Relaxed point defects in Y4C7 (P21/c)

Each is one defect in a periodic cell, named by the atoms that it adds and removes. Nearby atoms may have rearranged, and its site needn't be the most stable one. Unless it was free, the lattice is the bulk crystal's, which may come from another functional.

One C vacancy (C83Y48, charge -1, atomic moments summing to 0.6 μB), relaxed in r2SCAN:
131
Lattice="11.1227 0 0.0024 0 12.6074 0 1.6116 0 13.6187" pbc="T T T"
Y 2.711 3.003 0.121
Y 6.43 3.01 0.116
Y 10.127 3.01 0.108
C 0.822 4.955 0.643
C 4.519 4.924 0.676
C 8.292 4.992 0.672
C 2.801 11.126 0.702
C 6.519 11.138 0.692
C 10.236 11.117 0.662
Y 10.253 6.792 1.248
Y 0.883 0.179 1.48
Y 4.596 0.185 1.489
Y 8.305 0.182 1.477
Y 2.937 6.795 1.596
Y 6.66 6.8 1.598
C 1.23 4.998 1.902
C 4.951 4.989 1.923
C 8.68 5.01 1.943
C 0.972 8.398 2.029
C 8.451 8.455 2.032
C 4.749 8.455 2.086
C 2.723 1.759 2.404
C 6.436 1.774 2.4
C 10.136 1.778 2.399
Y 2.734 10.1 2.892
Y 6.478 10.132 2.877
Y 10.175 10.094 2.856
C 1.739 5.207 3.108
C 5.428 5.24 3.134
C 9.155 5.264 3.152
C 0.558 8.16 3.29
C 4.303 8.199 3.325
C 8.031 8.212 3.284
C 2.049 1.9 3.514
C 5.766 1.905 3.513
C 9.467 1.91 3.512
C 0.934 11.545 3.709
C 4.639 11.527 3.718
C 8.372 11.542 3.708
Y 7.322 3.835 3.936
Y 11.017 3.844 3.939
Y 3.608 3.824 3.951
C 3.645 8.073 4.446
C 7.397 8.102 4.425
C 11.139 8.159 4.482
C 1.592 2.15 4.751
C 5.307 2.142 4.753
C 9.01 2.153 4.752
C 1.408 11.291 4.92
C 5.123 11.278 4.929
C 8.837 11.283 4.923
Y 3.377 0.486 5.212
Y 7.089 0.486 5.214
Y 10.786 0.491 5.215
Y 1.792 6.504 5.344
Y 9.219 6.509 5.309
Y 5.503 6.493 5.355
C 3.555 4.831 6.134
C 7.265 4.844 6.14
C 10.974 4.84 6.145
C 1.856 11.218 6.161
C 5.575 11.209 6.168
C 9.267 11.212 6.169
Y 3.667 9.29 6.737
Y 7.399 9.286 6.746
Y 11.1 9.28 6.748
Y 1.691 3.308 6.916
Y 5.397 3.318 6.919
Y 9.088 3.319 6.919
C 3.474 1.391 7.482
C 7.179 1.396 7.478
C 10.882 1.393 7.481
C 9.249 7.75 7.549
C 1.775 7.751 7.546
C 5.511 7.785 7.495
Y 11 6.073 8.226
Y 3.561 6.114 8.288
Y 7.304 6.122 8.286
Y 1.959 12.107 8.438
Y 5.68 12.102 8.453
Y 9.371 12.099 8.455
C 3.915 1.31 8.723
C 7.617 1.317 8.72
C 11.327 1.319 8.721
C 7.477 10.431 8.923
C 3.752 10.455 8.899
C 11.177 10.454 8.926
C 5.392 4.516 9.197
C 1.692 4.557 9.203
C 9.12 4.556 9.226
Y 5.468 8.765 9.685
Y 9.248 8.732 9.758
Y 1.735 8.774 9.796
C 4.376 1.048 9.938
C 8.073 1.053 9.936
C 11.799 1.065 9.933
C 3.294 10.702 10.134
C 10.695 10.738 10.145
C 7.002 10.689 10.151
C 4.722 4.394 10.311
C 8.426 4.408 10.328
C 12.115 4.4 10.303
C 3.637 7.352 10.491
C 7.343 7.355 10.5
Y 2.549 2.483 10.759
Y 6.255 2.472 10.77
Y 9.957 2.477 10.766
C 11.132 7.684 11.217
C 2.613 10.843 11.24
C 6.303 10.842 11.245
C 9.983 10.926 11.223
C 4.264 4.147 11.55
C 11.666 4.123 11.533
C 7.954 4.135 11.553
C 4.071 7.621 11.714
C 7.763 7.626 11.726
Y 2.316 5.801 11.969
Y 6.043 5.821 12.026
Y 9.746 5.853 12.042
Y 4.431 12.432 12.17
Y 8.128 12.432 12.171
Y 11.848 12.432 12.161
C 11.676 7.596 12.481
C 2.495 1.484 12.953
C 6.196 1.473 12.96
C 9.908 1.493 12.963
C 4.495 7.706 12.96
C 8.12 7.691 12.994
Y 9.987 9.607 13.448
Y 2.614 9.633 13.511
Y 6.299 9.617 13.533

One interstitial C atom (C85Y48, charge -4), relaxed in r2SCAN:
133
Lattice="11.1227 0 0.0024 0 12.6074 0 1.6116 0 13.6187" pbc="T T T"
Y 2.718 3.022 0.117
Y 6.45 2.991 0.092
Y 10.295 3.163 0.181
C 1.672 6.375 0.173
C 0.983 5.096 0.445
C 4.581 4.867 0.658
C 8.232 4.914 0.657
C 2.825 11.128 0.664
C 6.54 11.15 0.68
C 10.24 11.159 0.687
Y 4.603 0.176 1.442
Y 8.31 0.212 1.445
Y 0.889 0.196 1.462
Y 6.756 6.805 1.633
Y 10.623 6.767 1.611
C 0.977 4.624 1.817
Y 3.128 6.803 1.846
C 4.997 4.975 1.898
C 8.682 5.028 1.896
C 4.849 8.538 2.133
C 8.498 8.489 2.095
C 1.071 8.613 2.158
C 2.762 1.722 2.405
C 10.111 1.741 2.389
C 6.428 1.791 2.38
Y 2.79 10.162 2.868
Y 6.505 10.175 2.853
Y 10.193 10.153 2.861
C 1.61 5.203 2.966
C 5.396 5.293 3.127
C 9.089 5.302 3.124
C 8.042 8.248 3.334
C 0.612 8.299 3.369
C 4.396 8.312 3.374
C 2.059 1.878 3.493
C 5.745 1.932 3.484
C 9.429 1.894 3.492
C 0.954 11.588 3.705
C 4.683 11.599 3.701
C 8.374 11.587 3.714
Y 10.986 3.786 3.823
Y 3.519 3.869 3.908
Y 7.28 3.869 3.932
C 3.663 8.127 4.444
C 7.375 8.111 4.448
C 11.052 8.09 4.467
C 1.571 2.129 4.719
C 5.276 2.174 4.717
C 8.977 2.152 4.734
C 1.413 11.31 4.915
C 5.13 11.312 4.914
C 8.83 11.31 4.926
Y 3.365 0.511 5.193
Y 7.062 0.517 5.189
Y 10.771 0.508 5.205
Y 1.715 6.433 5.273
Y 9.195 6.497 5.336
Y 5.439 6.504 5.355
C 3.521 4.834 6.091
C 7.245 4.837 6.114
C 10.949 4.872 6.138
C 1.854 11.218 6.157
C 5.559 11.212 6.158
C 9.27 11.219 6.168
Y 3.648 9.272 6.735
Y 7.338 9.276 6.739
Y 11.07 9.282 6.724
Y 1.654 3.344 6.879
Y 5.35 3.339 6.886
Y 9.079 3.34 6.89
C 3.46 1.403 7.466
C 7.151 1.4 7.463
C 10.873 1.399 7.477
C 5.474 7.737 7.484
C 1.772 7.784 7.5
C 9.179 7.78 7.507
Y 7.233 6.124 8.277
Y 10.985 6.111 8.265
Y 3.566 6.174 8.327
Y 1.945 12.111 8.424
Y 5.653 12.101 8.427
Y 9.361 12.104 8.435
C 3.902 1.318 8.707
C 7.598 1.313 8.701
C 11.311 1.311 8.719
C 3.734 10.482 8.894
C 7.441 10.462 8.899
C 11.147 10.452 8.895
C 1.632 4.458 9.152
C 5.37 4.519 9.154
C 9.054 4.507 9.174
Y 1.764 8.754 9.683
Y 9.151 8.752 9.683
Y 5.412 8.799 9.82
C 8.064 1.047 9.913
C 11.775 1.041 9.93
C 4.365 1.052 9.919
C 3.253 10.723 10.126
C 6.987 10.701 10.141
C 10.686 10.691 10.133
C 12.058 4.33 10.254
C 4.713 4.373 10.273
C 8.403 4.385 10.297
C 7.35 7.322 10.504
C 11.035 7.334 10.488
C 3.627 7.363 10.551
Y 2.541 2.483 10.754
Y 6.249 2.482 10.755
Y 9.95 2.461 10.779
C 10.01 10.829 11.24
C 2.569 10.864 11.227
C 6.315 10.844 11.252
C 4.257 4.106 11.502
C 7.953 4.149 11.541
C 11.605 4.127 11.502
C 7.769 7.6 11.729
C 11.428 7.657 11.72
Y 2.206 5.862 11.811
C 4.215 7.791 11.766
Y 9.714 5.819 12.015
Y 5.939 5.854 12.036
Y 4.426 12.43 12.158
Y 8.132 12.415 12.166
Y 11.839 12.457 12.181
C 9.874 1.449 12.931
C 2.504 1.49 12.95
C 6.189 1.473 12.932
C 8.183 7.692 12.981
C 11.814 7.756 12.971
C 4.177 7.359 13.143
Y 6.22 9.527 13.492
Y 2.614 9.585 13.515
Y 10.012 9.628 13.533

One interstitial C atom (C85Y48, charge +1, atomic moments summing to 0.6 μB), relaxed in r2SCAN:
133
Lattice="11.1227 0 0.0024 0 12.6074 0 1.6116 0 13.6187" pbc="T T T"
Y 2.708 2.967 0.111
Y 6.424 2.963 0.106
Y 10.096 3.007 0.092
C 3.254 10.706 0.482
C 0.815 4.891 0.662
C 4.524 4.878 0.666
C 8.256 4.863 0.668
C 6.576 11.074 0.656
C 10.234 11.125 0.692
C 2.391 11.51 0.953
Y 4.619 0.197 1.472
Y 8.259 0.169 1.464
Y 0.695 0.348 1.575
Y 6.759 6.735 1.634
Y 3.005 6.776 1.589
Y 10.427 6.777 1.615
C 1.248 4.977 1.906
C 4.96 4.964 1.908
C 8.681 4.958 1.914
C 4.817 8.407 2.037
C 8.507 8.437 2.079
C 1.081 8.465 2.061
C 6.412 1.749 2.397
C 2.73 1.79 2.406
C 10.014 1.867 2.397
Y 6.477 10.107 2.852
Y 10.177 10.134 2.882
C 5.424 5.229 3.121
C 1.702 5.253 3.119
C 9.111 5.255 3.13
Y 2.719 10.062 3.056
C 0.623 8.218 3.303
C 4.351 8.198 3.274
C 8.042 8.203 3.316
C 2.037 1.917 3.505
C 5.733 1.891 3.505
C 9.388 1.942 3.537
C 4.618 11.524 3.67
C 8.341 11.546 3.702
C 0.895 11.576 3.724
Y 3.583 3.832 3.939
Y 7.289 3.816 3.949
Y 10.995 3.833 3.943
C 3.67 8.106 4.394
C 7.358 8.071 4.421
C 11.084 8.091 4.421
C 5.28 2.143 4.743
C 1.566 2.152 4.743
C 8.971 2.151 4.791
C 1.385 11.304 4.925
C 5.096 11.277 4.886
C 8.813 11.285 4.913
Y 3.364 0.495 5.189
Y 7.064 0.486 5.205
Y 10.747 0.51 5.235
Y 1.769 6.478 5.347
Y 5.479 6.482 5.339
Y 9.176 6.484 5.351
C 3.539 4.831 6.126
C 7.242 4.833 6.137
C 10.951 4.832 6.134
C 1.889 11.172 6.136
C 5.538 11.215 6.128
C 9.26 11.205 6.153
Y 3.661 9.271 6.725
Y 7.363 9.284 6.701
Y 11.071 9.281 6.717
Y 1.659 3.31 6.908
Y 5.371 3.309 6.911
Y 9.072 3.314 6.935
C 3.46 1.387 7.476
C 7.151 1.39 7.481
C 10.876 1.382 7.487
C 1.785 7.762 7.491
C 5.493 7.762 7.489
C 9.199 7.768 7.494
Y 3.552 6.096 8.273
Y 7.255 6.102 8.275
Y 10.966 6.103 8.276
Y 1.952 12.093 8.425
Y 5.659 12.095 8.418
Y 9.368 12.091 8.433
C 3.902 1.3 8.712
C 7.608 1.297 8.714
C 11.324 1.297 8.726
C 3.727 10.439 8.898
C 7.445 10.434 8.874
C 11.161 10.436 8.884
C 1.675 4.518 9.188
C 5.387 4.506 9.199
C 9.095 4.533 9.216
Y 1.737 8.753 9.68
Y 5.436 8.758 9.667
Y 9.151 8.76 9.679
C 4.365 1.029 9.927
C 8.079 1.03 9.924
C 11.795 1.026 9.934
C 3.283 10.678 10.142
C 6.986 10.681 10.111
C 10.702 10.68 10.123
C 4.708 4.373 10.307
C 8.417 4.378 10.32
C 12.13 4.384 10.302
C 3.616 7.342 10.489
C 11.035 7.34 10.513
C 7.309 7.364 10.532
Y 9.955 2.44 10.746
Y 2.537 2.462 10.743
Y 6.259 2.46 10.732
C 6.299 10.823 11.214
C 10.02 10.812 11.228
C 2.631 10.802 11.269
C 4.258 4.118 11.545
C 11.689 4.115 11.541
C 7.966 4.111 11.557
C 7.848 7.54 11.726
C 4.092 7.579 11.701
C 11.508 7.599 11.72
Y 9.787 5.749 12.014
Y 2.353 5.792 12.015
Y 6.046 5.766 12.016
Y 8.143 12.388 12.147
Y 4.441 12.46 12.085
Y 11.853 12.41 12.167
C 6.175 1.415 12.942
C 2.482 1.457 12.949
C 9.891 1.454 12.933
C 4.525 7.615 12.947
C 8.333 7.569 12.958
C 11.961 7.683 12.96
Y 6.594 9.373 13.354
Y 2.545 9.559 13.51
Y 10.086 9.589 13.515

One interstitial C atom (C85Y48, charge -1, atomic moments summing to 0.6 μB), relaxed in r2SCAN:
133
Lattice="11.1227 0 0.0024 0 12.6074 0 1.6116 0 13.6187" pbc="T T T"
Y 2.693 2.961 0.112
Y 6.424 2.956 0.113
Y 10.11 2.997 0.099
C 3.24 10.72 0.474
C 0.821 4.915 0.661
C 4.526 4.886 0.665
C 8.25 4.885 0.665
C 6.582 11.075 0.663
C 10.209 11.137 0.698
C 2.366 11.602 0.887
Y 4.593 0.194 1.474
Y 8.273 0.164 1.466
Y 0.721 0.331 1.591
Y 6.736 6.744 1.625
Y 2.996 6.767 1.586
Y 10.416 6.78 1.612
C 1.247 4.976 1.908
C 4.963 4.952 1.909
C 8.675 4.963 1.912
C 4.816 8.374 2.076
C 8.5 8.432 2.07
C 1.074 8.452 2.053
C 6.417 1.735 2.403
C 2.721 1.819 2.406
C 9.993 1.892 2.389
Y 2.799 10.087 2.849
Y 6.483 10.102 2.843
Y 10.194 10.131 2.868
C 1.709 5.234 3.123
C 5.437 5.2 3.121
C 9.121 5.239 3.127
C 0.618 8.207 3.296
C 4.324 8.184 3.309
C 8.043 8.195 3.309
C 2.045 1.909 3.519
C 5.745 1.881 3.513
C 9.408 1.922 3.552
C 0.912 11.53 3.732
C 4.638 11.525 3.664
C 8.348 11.522 3.706
Y 3.591 3.817 3.95
Y 7.308 3.798 3.956
Y 11.004 3.814 3.956
C 3.645 8.094 4.434
C 7.366 8.064 4.418
C 11.07 8.065 4.407
C 1.581 2.134 4.761
C 5.293 2.134 4.751
C 9.001 2.119 4.812
C 1.422 11.263 4.921
C 5.107 11.269 4.878
C 8.823 11.273 4.917
Y 3.375 0.469 5.225
Y 7.083 0.474 5.214
Y 10.806 0.459 5.278
Y 1.774 6.48 5.34
Y 5.473 6.489 5.327
Y 9.185 6.475 5.345
C 3.538 4.822 6.129
C 7.249 4.823 6.134
C 10.954 4.826 6.137
C 5.53 11.208 6.128
C 1.83 11.242 6.188
C 9.257 11.207 6.163
Y 3.632 9.292 6.675
Y 7.356 9.285 6.686
Y 11.072 9.295 6.703
Y 1.676 3.306 6.93
Y 5.375 3.304 6.919
Y 9.081 3.304 6.942
C 3.496 1.37 7.478
C 7.155 1.378 7.477
C 10.87 1.407 7.512
C 1.781 7.768 7.485
C 5.501 7.761 7.483
C 9.2 7.767 7.484
Y 3.556 6.108 8.265
Y 7.253 6.109 8.264
Y 10.969 6.107 8.272
Y 1.942 12.103 8.418
Y 5.635 12.108 8.41
Y 9.356 12.098 8.437
C 3.898 1.307 8.737
C 7.599 1.301 8.717
C 11.32 1.308 8.749
C 7.444 10.438 8.836
C 3.719 10.446 8.895
C 11.149 10.432 8.884
C 1.681 4.523 9.182
C 5.392 4.516 9.193
C 9.096 4.534 9.216
Y 5.437 8.768 9.647
Y 1.735 8.762 9.668
Y 9.143 8.766 9.662
C 4.36 1.027 9.947
C 8.072 1.043 9.927
C 11.787 1.031 9.955
C 3.277 10.685 10.139
C 7.002 10.683 10.078
C 10.693 10.683 10.122
C 4.717 4.377 10.303
C 8.416 4.378 10.319
C 12.135 4.39 10.297
C 3.616 7.353 10.479
C 7.312 7.36 10.517
C 11.028 7.354 10.505
Y 6.237 2.437 10.766
Y 9.949 2.441 10.764
Y 2.527 2.456 10.782
C 6.347 10.811 11.196
C 10.012 10.833 11.225
C 2.624 10.804 11.268
C 4.264 4.127 11.542
C 11.679 4.138 11.534
C 7.965 4.111 11.556
C 4.093 7.579 11.693
C 7.836 7.551 11.716
C 11.504 7.608 11.712
Y 2.354 5.796 12.012
Y 6.054 5.767 12.01
Y 9.781 5.758 12.007
Y 4.44 12.405 12.159
Y 8.129 12.387 12.162
Y 11.861 12.421 12.178
C 2.429 1.529 12.946
C 9.88 1.456 12.939
C 4.515 7.599 12.942
C 8.313 7.576 12.95
C 6.192 1.421 12.951
C 11.958 7.689 12.952
Y 6.538 9.402 13.389
Y 2.563 9.584 13.502
Y 10.069 9.601 13.512

Y in place of one C atom (C83Y49, charge +1), relaxed in r2SCAN:
132
Lattice="11.1227 0 0.0024 0 12.6074 0 1.6116 0 13.6187" pbc="T T T"
Y 2.746 2.969 0.14
Y 6.452 2.993 0.113
Y 10.137 2.959 0.148
C 4.531 4.916 0.667
C 8.241 4.883 0.677
C 2.831 11.118 0.684
C 6.509 11.134 0.67
C 10.262 11.105 0.669
C 0.828 4.797 0.829
Y 8.306 0.15 1.454
Y 0.904 0.161 1.472
Y 4.62 0.165 1.473
Y 6.693 6.775 1.615
Y 10.365 6.763 1.629
Y 3 6.792 1.666
C 8.643 4.938 1.928
C 4.947 4.974 1.915
C 1.285 4.964 2.053
C 1.062 8.427 2.105
C 4.766 8.446 2.096
C 8.462 8.451 2.104
C 10.132 1.73 2.392
C 2.727 1.755 2.399
C 6.425 1.757 2.393
Y 6.474 10.127 2.844
Y 2.772 10.123 2.865
Y 10.198 10.105 2.872
C 5.398 5.238 3.132
C 9.073 5.212 3.152
C 1.739 5.276 3.246
C 0.614 8.196 3.349
C 4.311 8.211 3.341
C 7.989 8.21 3.33
C 2.035 1.893 3.497
C 5.734 1.883 3.493
C 9.433 1.865 3.487
C 8.349 11.537 3.648
C 0.951 11.547 3.69
C 4.658 11.54 3.699
Y 7.261 3.793 3.921
Y 10.983 3.788 3.884
Y 3.587 3.811 3.953
C 3.63 8.08 4.449
C 7.301 8.073 4.435
C 11.096 8.114 4.49
C 1.568 2.139 4.731
C 5.277 2.127 4.734
C 8.969 2.111 4.719
C 1.403 11.274 4.902
C 5.1 11.262 4.915
C 8.805 11.267 4.857
Y 7.046 0.448 5.169
Y 3.361 0.477 5.183
Y 10.777 0.473 5.177
Y 9.111 6.495 5.215
Y 5.48 6.492 5.295
Y 1.754 6.486 5.392
C 3.541 4.807 6.143
C 7.213 4.804 6.133
C 10.88 4.778 6.053
C 1.836 11.19 6.147
C 9.234 11.182 6.101
C 5.518 11.187 6.166
Y 7.32 9.307 6.679
Y 3.602 9.296 6.753
Y 11.041 9.258 6.76
Y 8.993 3.218 6.865
Y 1.649 3.288 6.899
Y 5.373 3.257 6.906
C 7.175 1.341 7.448
C 10.887 1.368 7.45
C 3.465 1.389 7.46
C 5.431 7.75 7.499
C 9.1 7.739 7.463
C 1.722 7.757 7.589
Y 10.616 5.914 7.979
Y 3.796 6.064 8.165
Y 7.241 6.107 8.254
Y 1.918 12.215 8.346
Y 9.28 12.158 8.298
Y 5.635 12.127 8.417
C 3.912 1.347 8.708
C 7.59 1.324 8.707
C 11.294 1.338 8.709
C 11.017 10.571 8.831
C 7.419 10.443 8.872
C 3.717 10.527 8.907
C 1.527 4.466 9.156
C 5.401 4.502 9.227
C 9.034 4.496 9.178
Y 9.094 8.785 9.629
Y 1.408 6.764 9.668
Y 5.402 8.771 9.692
C 4.401 1.12 9.914
C 8.075 1.08 9.913
C 11.788 1.107 9.916
Y 1.575 9.363 10.006
C 6.969 10.697 10.115
C 10.578 10.789 10.085
C 3.366 10.887 10.142
C 4.721 4.409 10.343
C 8.433 4.426 10.338
C 12.09 4.385 10.357
C 3.546 7.377 10.515
C 7.311 7.396 10.491
Y 2.562 2.497 10.782
Y 6.284 2.503 10.773
Y 9.965 2.494 10.763
C 6.307 10.835 11.231
C 10.076 10.758 11.284
C 2.669 11.032 11.256
C 11.729 4.149 11.62
C 4.262 4.177 11.58
C 8.023 4.193 11.588
C 4.04 7.601 11.727
C 7.812 7.62 11.7
C 11.891 7.715 11.74
Y 6.097 5.811 12.033
Y 9.901 5.882 12.098
Y 8.156 12.411 12.15
Y 11.863 12.445 12.168
Y 4.47 12.463 12.181
Y 2.412 5.773 12.354
C 6.223 1.484 12.948
C 9.916 1.464 12.934
C 2.513 1.484 12.954
C 4.476 7.63 12.973
C 8.236 7.662 12.952
C 11.793 7.567 13.068
Y 10.073 9.55 13.496
Y 2.592 9.595 13.533
Y 6.318 9.616 13.519

Y in place of one C atom (C83Y49, charge +2, atomic moments summing to 0.6 μB), relaxed in r2SCAN:
132
Lattice="11.1227 0 0.0024 0 12.6074 0 1.6116 0 13.6187" pbc="T T T"
Y 2.751 2.963 0.137
Y 6.445 2.997 0.11
Y 10.132 2.955 0.148
C 4.521 4.912 0.667
C 8.207 4.887 0.669
C 2.833 11.125 0.676
C 6.524 11.131 0.667
C 10.26 11.107 0.666
C 0.807 4.794 0.851
Y 0.902 0.169 1.468
Y 4.618 0.172 1.472
Y 8.3 0.162 1.458
Y 6.691 6.791 1.624
Y 3.014 6.802 1.679
Y 10.384 6.779 1.694
C 4.947 4.976 1.911
C 8.637 4.953 1.909
C 1.288 4.972 2.065
C 1.073 8.448 2.104
C 4.769 8.458 2.106
C 8.471 8.462 2.098
C 10.127 1.733 2.387
C 2.728 1.756 2.392
C 6.424 1.755 2.391
Y 2.778 10.134 2.865
Y 6.479 10.133 2.853
Y 10.201 10.121 2.866
C 5.4 5.241 3.127
C 9.088 5.208 3.128
C 1.743 5.286 3.252
C 0.624 8.207 3.345
C 8.001 8.214 3.325
C 4.311 8.22 3.351
C 2.034 1.893 3.489
C 5.731 1.884 3.491
C 9.429 1.865 3.483
C 4.664 11.55 3.696
C 8.356 11.543 3.659
C 0.954 11.551 3.69
Y 3.592 3.809 3.947
Y 7.264 3.793 3.918
Y 10.987 3.779 3.882
C 7.303 8.07 4.422
C 3.621 8.081 4.453
C 11.074 8.074 4.463
C 1.566 2.134 4.723
C 5.275 2.129 4.731
C 8.967 2.112 4.716
C 1.402 11.267 4.901
C 5.1 11.262 4.912
C 8.808 11.264 4.869
Y 3.355 0.473 5.179
Y 7.042 0.45 5.168
Y 10.769 0.467 5.176
Y 9.1 6.487 5.227
Y 5.473 6.49 5.293
Y 1.755 6.473 5.398
C 10.882 4.776 6.048
C 3.541 4.815 6.137
C 7.218 4.807 6.119
C 1.837 11.17 6.145
C 9.243 11.169 6.11
C 5.517 11.177 6.162
Y 7.322 9.308 6.677
Y 3.617 9.307 6.751
Y 11.035 9.253 6.754
Y 8.992 3.211 6.865
Y 1.649 3.275 6.889
Y 5.369 3.257 6.904
C 7.173 1.342 7.447
C 10.888 1.36 7.448
C 3.466 1.386 7.455
C 5.427 7.749 7.498
C 9.103 7.737 7.453
C 1.698 7.723 7.658
Y 10.621 5.909 7.979
Y 3.789 6.076 8.166
Y 7.236 6.105 8.254
Y 1.919 12.209 8.347
Y 9.292 12.151 8.317
Y 5.64 12.123 8.416
C 3.914 1.342 8.701
C 7.594 1.323 8.703
C 11.294 1.332 8.708
C 11.031 10.547 8.836
C 7.421 10.435 8.873
C 3.72 10.518 8.901
C 1.51 4.419 9.128
C 5.391 4.501 9.224
C 9.021 4.486 9.169
Y 9.094 8.783 9.627
Y 1.404 6.705 9.721
Y 5.401 8.772 9.695
C 4.405 1.114 9.908
C 8.082 1.083 9.909
C 11.786 1.104 9.916
Y 1.603 9.326 9.982
C 6.971 10.694 10.115
C 10.588 10.767 10.089
C 3.364 10.88 10.136
C 4.716 4.409 10.342
C 8.425 4.426 10.331
C 12.095 4.352 10.333
C 3.552 7.359 10.528
C 7.315 7.39 10.495
Y 2.574 2.485 10.773
Y 6.284 2.504 10.762
Y 9.965 2.503 10.754
C 6.308 10.835 11.229
C 2.666 11.026 11.248
C 10.048 10.777 11.27
C 4.262 4.176 11.582
C 8.017 4.201 11.584
C 11.73 4.23 11.608
C 4.047 7.598 11.737
C 7.804 7.628 11.705
C 11.919 7.814 11.794
Y 6.094 5.809 12.035
Y 9.855 5.898 12.099
Y 8.15 12.42 12.146
Y 11.857 12.449 12.158
Y 4.476 12.457 12.173
Y 2.46 5.762 12.39
C 2.497 1.495 12.947
C 6.222 1.485 12.943
C 9.923 1.476 12.928
C 4.475 7.631 12.986
C 8.226 7.677 12.958
C 11.808 7.535 13.079
Y 2.601 9.616 13.527
Y 6.32 9.62 13.521
Y 10.045 9.584 13.507

Y in place of one C atom (C83Y49, charge +6, atomic moments summing to 0.5 μB), relaxed in r2SCAN:
132
Lattice="11.1227 0 0.0024 0 12.6074 0 1.6116 0 13.6187" pbc="T T T"
Y 2.675 2.981 0.118
Y 6.142 3.161 0.301
Y 10.313 3.151 0.288
C 8.187 4.817 0.721
C 0.846 4.903 0.69
C 4.412 4.888 0.684
C 2.828 11.111 0.702
C 6.554 11.145 0.691
C 10.216 11.151 0.706
Y 4.614 0.144 1.503
Y 0.876 0.163 1.512
Y 8.31 0.068 1.589
Y 2.962 6.793 1.633
Y 6.728 6.804 1.619
Y 10.43 6.792 1.67
C 4.924 5.018 1.9
C 8.686 4.952 1.945
C 1.236 4.961 1.957
C 4.782 8.436 2.087
C 8.505 8.443 2.088
C 1.073 8.457 2.125
C 6.454 1.746 2.383
C 2.725 1.757 2.367
C 10.104 1.787 2.369
Y 2.777 10.125 2.916
Y 6.476 10.081 2.915
Y 10.192 10.097 2.923
C 9.172 5.224 3.145
C 5.439 5.263 3.088
C 1.659 5.237 3.174
C 4.329 8.195 3.323
C 8.065 8.192 3.329
C 0.626 8.191 3.361
C 2.065 1.892 3.479
C 5.753 1.892 3.48
C 9.436 1.899 3.483
C 0.936 11.544 3.739
C 4.676 11.535 3.712
C 8.356 11.537 3.703
Y 3.619 3.824 3.848
Y 7.283 3.821 3.869
Y 11.003 3.799 4.098
C 3.649 8.063 4.431
C 7.394 8.055 4.443
C 11.062 8.031 4.464
C 8.965 2.124 4.717
C 1.633 2.151 4.726
C 5.292 2.151 4.713
C 1.413 11.288 4.946
C 5.117 11.253 4.93
C 8.813 11.268 4.918
Y 7.026 0.443 5.185
Y 3.387 0.463 5.196
Y 10.773 0.47 5.238
Y 5.5 6.524 5.324
Y 1.845 6.563 5.34
Y 9.185 6.507 5.386
C 7.217 4.815 6.098
C 3.609 4.86 6.072
C 1.865 11.219 6.186
C 5.548 11.183 6.174
C 9.251 11.172 6.154
C 10.963 4.666 6.387
Y 2.076 3.335 6.745
Y 3.679 9.327 6.719
Y 7.357 9.289 6.715
Y 11.094 9.381 6.695
Y 8.702 3.231 6.791
Y 5.384 3.324 6.892
C 7.139 1.34 7.507
C 3.516 1.391 7.487
C 5.492 7.744 7.512
C 1.778 7.805 7.502
C 9.197 7.785 7.523
C 10.865 1.191 7.558
Y 7.272 6.122 8.302
Y 3.608 6.169 8.295
Y 11.058 6.447 8.278
Y 10.985 3.5 8.409
Y 9.267 12.05 8.44
Y 1.957 12.139 8.419
Y 5.608 12.1 8.434
C 11.218 1.123 8.831
C 3.9 1.321 8.753
C 7.575 1.286 8.755
C 7.394 10.426 8.901
C 3.725 10.452 8.898
C 11.139 10.475 8.928
C 5.374 4.525 9.208
C 9.021 4.31 9.296
C 1.718 4.629 9.346
Y 1.739 8.827 9.748
Y 5.439 8.753 9.699
Y 9.114 8.799 9.745
C 4.317 1.028 9.973
C 8.05 1.035 9.969
C 11.683 1.105 10.067
C 3.305 10.702 10.139
C 6.947 10.67 10.134
C 10.671 10.745 10.15
C 4.691 4.38 10.312
C 8.365 4.291 10.431
C 12.135 4.423 10.447
C 7.324 7.316 10.519
C 3.614 7.367 10.526
C 11.014 7.401 10.557
Y 6.206 2.448 10.777
Y 2.514 2.45 10.833
Y 9.787 2.325 11.036
C 2.64 10.801 11.264
C 6.268 10.776 11.253
C 9.984 10.933 11.255
C 4.238 4.124 11.554
C 11.601 4.094 11.626
C 7.945 4.093 11.675
C 4.069 7.633 11.741
C 7.776 7.588 11.735
C 11.49 7.629 11.772
Y 2.351 5.842 12.038
Y 5.983 5.821 12.006
Y 9.739 5.808 12.062
Y 7.974 12.225 12.147
Y 12.011 12.234 12.156
Y 4.438 12.356 12.186
C 2.408 1.489 13.001
C 6.248 1.458 12.967
C 4.481 7.673 12.994
C 8.212 7.675 12.978
C 11.931 7.672 13.013
Y 10.03 9.598 13.529
Y 6.29 9.545 13.55
Y 2.646 9.557 13.568
